Relaxed structures from a DFT study of interstitial Ru in Si (Fd-3m)

They can include metastable forms, forms that only their symmetry keeps from distorting, and reference structures, such as a clean host or a free molecule. Many lattices were held, and may come from another functional. Learned potentials proposed many of the starting structures, and made any amorphous part.

A supercell with the defect (1 Ru and 216 Si atoms, net moment 2 μB), relaxed in HSE06:
217
Lattice="16.3327 0 0 0 0 16.3327 0 -16.3327 0" pbc="T T T"
Si 0.68 -15.658 0.68
Si 6.124 -15.651 0.681
Si 11.571 -15.65 0.679
Ru 0.666 -12.945 0.668
Si 3.406 -12.93 0.682
Si 8.848 -12.931 0.681
Si 14.286 -12.93 0.679
Si 0.68 -10.205 0.681
Si 6.123 -10.211 0.681
Si 11.571 -10.211 0.682
Si 3.4 -7.487 0.679
Si 8.847 -7.487 0.68
Si 14.294 -7.488 0.682
Si 0.681 -4.764 0.681
Si 6.124 -4.763 0.68
Si 11.57 -4.763 0.68
Si 3.401 -2.04 0.681
Si 8.847 -2.041 0.68
Si 14.294 -2.04 0.68
Si 4.757 -14.295 2.045
Si 10.21 -14.29 2.041
Si 7.486 -11.57 2.042
Si 12.939 -11.567 2.043
Si 15.65 -8.856 2.044
Si 4.773 -8.836 2.038
Si 10.208 -8.849 2.042
Si 2.041 -6.126 2.041
Si 7.486 -6.123 2.041
Si 12.932 -6.125 2.042
Si 4.762 -3.403 2.041
Si 10.206 -3.403 2.041
Si 15.653 -3.402 2.042
Si 2.044 -0.673 2.045
Si 7.486 -0.679 2.042
Si 12.92 -0.69 2.038
Si 15.602 -14.34 2.09
Si 2.087 -11.523 2.087
Si 3.408 -15.658 3.408
Si 8.849 -15.651 3.401
Si 14.26 -15.682 3.434
Si 0.681 -12.93 3.406
Si 6.124 -12.93 3.401
Si 11.571 -12.928 3.4
Si 3.432 -10.178 3.432
Si 8.846 -10.209 3.403
Si 14.287 -10.204 3.405
Si 0.679 -7.487 3.4
Si 6.129 -7.481 3.405
Si 11.567 -7.484 3.401
Si 3.401 -4.765 3.401
Si 8.847 -4.764 3.403
Si 14.292 -4.762 3.403
Si 0.681 -2.04 3.401
Si 6.126 -2.042 3.401
Si 11.565 -2.046 3.405
Si 2.045 -14.294 4.757
Si 7.486 -14.291 4.762
Si 12.919 -14.287 4.774
Si 4.774 -11.571 4.774
Si 10.208 -11.569 4.762
Si 15.65 -11.567 4.754
Si 2.038 -8.837 4.773
Si 7.487 -8.847 4.765
Si 12.927 -8.844 4.766
Si 4.763 -6.124 4.763
Si 10.208 -6.124 4.765
Si 15.653 -6.125 4.762
Si 2.041 -3.403 4.762
Si 7.486 -3.403 4.764
Si 12.93 -3.404 4.765
Si 4.768 -0.685 4.768
Si 10.207 -0.68 4.763
Si 15.654 -0.691 4.775
Si 0.681 -15.651 6.124
Si 6.126 -15.65 6.126
Si 11.564 -15.654 6.13
Si 3.401 -12.93 6.124
Si 8.847 -12.93 6.124
Si 14.294 -12.93 6.123
Si 0.681 -10.211 6.123
Si 6.131 -10.206 6.131
Si 11.567 -10.208 6.125
Si 3.405 -7.481 6.129
Si 8.847 -7.486 6.126
Si 14.291 -7.484 6.125
Si 0.68 -4.763 6.124
Si 6.125 -4.764 6.125
Si 11.569 -4.764 6.126
Si 3.401 -2.043 6.126
Si 8.848 -2.042 6.125
Si 14.29 -2.048 6.131
Si 4.762 -14.291 7.486
Si 10.206 -14.291 7.486
Si 15.653 -14.291 7.486
Si 2.042 -11.57 7.486
Si 7.488 -11.57 7.488
Si 12.932 -11.568 7.485
Si 4.764 -8.847 7.487
Si 10.207 -8.847 7.487
Si 15.651 -8.849 7.485
Si 2.041 -6.123 7.486
Si 7.486 -6.125 7.487
Si 12.93 -6.124 7.487
Si 4.764 -3.403 7.486
Si 10.208 -3.403 7.487
Si 15.653 -3.405 7.488
Si 2.041 -0.679 7.486
Si 7.486 -0.68 7.486
Si 12.93 -0.681 7.487
Si 3.401 -15.651 8.849
Si 8.847 -15.652 8.847
Si 14.292 -15.652 8.846
Si 0.681 -12.931 8.848
Si 6.124 -12.93 8.847
Si 11.57 -12.93 8.847
Si 3.403 -10.209 8.846
Si 8.846 -10.207 8.847
Si 14.292 -10.208 8.849
Si 0.68 -7.487 8.847
Si 6.125 -7.486 8.847
Si 11.568 -7.485 8.847
Si 3.403 -4.764 8.847
Si 8.848 -4.764 8.848
Si 14.291 -4.763 8.847
Si 0.68 -2.041 8.847
Si 6.125 -2.042 8.848
Si 11.569 -2.042 8.847
Si 2.041 -14.29 10.21
Si 7.486 -14.291 10.206
Si 12.932 -14.291 10.208
Si 4.762 -11.569 10.208
Si 10.206 -11.568 10.206
Si 15.653 -11.57 10.21
Si 2.041 -8.849 10.208
Si 7.486 -8.847 10.208
Si 12.929 -8.846 10.207
Si 4.765 -6.124 10.208
Si 10.208 -6.125 10.208
Si 15.651 -6.123 10.206
Si 2.041 -3.403 10.207
Si 7.486 -3.403 10.208
Si 12.93 -3.403 10.208
Si 4.763 -0.68 10.207
Si 10.208 -0.682 10.208
Si 15.653 -0.679 10.208
Si 6.129 -15.654 11.565
Si 11.567 -15.651 11.567
Si 0.679 -15.65 11.571
Si 3.4 -12.928 11.571
Si 8.847 -12.93 11.57
Si 14.294 -12.931 11.571
Si 0.682 -10.211 11.571
Si 6.125 -10.208 11.567
Si 11.565 -10.206 11.565
Si 3.401 -7.484 11.568
Si 8.847 -7.485 11.568
Si 14.289 -7.481 11.565
Si 0.68 -4.763 11.57
Si 6.125 -4.764 11.569
Si 11.568 -4.764 11.568
Si 3.405 -2.046 11.565
Si 8.847 -2.042 11.569
Si 14.291 -2.042 11.567
Si 4.774 -14.287 12.92
Si 10.208 -14.291 12.933
Si 15.65 -14.294 12.939
Si 2.043 -11.567 12.939
Si 7.485 -11.568 12.932
Si 12.92 -11.573 12.92
Si 4.765 -8.844 12.927
Si 10.207 -8.846 12.929
Si 15.657 -8.836 12.92
Si 2.042 -6.125 12.933
Si 7.486 -6.124 12.93
Si 12.929 -6.124 12.929
Si 4.764 -3.404 12.93
Si 10.207 -3.403 12.93
Si 15.651 -3.401 12.932
Si 2.038 -0.69 12.92
Si 7.487 -0.681 12.93
Si 12.927 -0.682 12.927
Si 3.433 -15.682 14.26
Si 8.846 -15.652 14.292
Si 14.287 -15.654 14.288
Si 0.679 -12.93 14.286
Si 6.123 -12.93 14.294
Si 11.571 -12.931 14.294
Si 3.404 -10.204 14.288
Si 8.849 -10.208 14.292
Si 14.261 -10.176 14.26
Si 0.682 -7.488 14.294
Si 6.125 -7.484 14.291
Si 11.564 -7.481 14.289
Si 3.403 -4.762 14.292
Si 8.846 -4.763 14.291
Si 14.292 -4.766 14.292
Si 0.68 -2.04 14.294
Si 6.131 -2.047 14.29
Si 11.567 -2.042 14.292
Si 2.09 -14.34 15.602
Si 4.753 -11.567 15.65
Si 15.603 -11.52 15.603
Si 15.65 -0.671 15.65
Si 7.486 -14.291 15.653
Si 12.939 -14.293 15.65
Si 10.209 -11.57 15.653
Si 2.043 -8.855 15.651
Si 7.485 -8.849 15.651
Si 12.92 -8.836 15.657
Si 4.762 -6.125 15.653
Si 10.206 -6.123 15.651
Si 15.653 -6.126 15.653
Si 2.041 -3.402 15.653
Si 7.488 -3.405 15.653
Si 12.932 -3.401 15.651
Si 4.774 -0.691 15.655
Si 10.208 -0.679 15.653
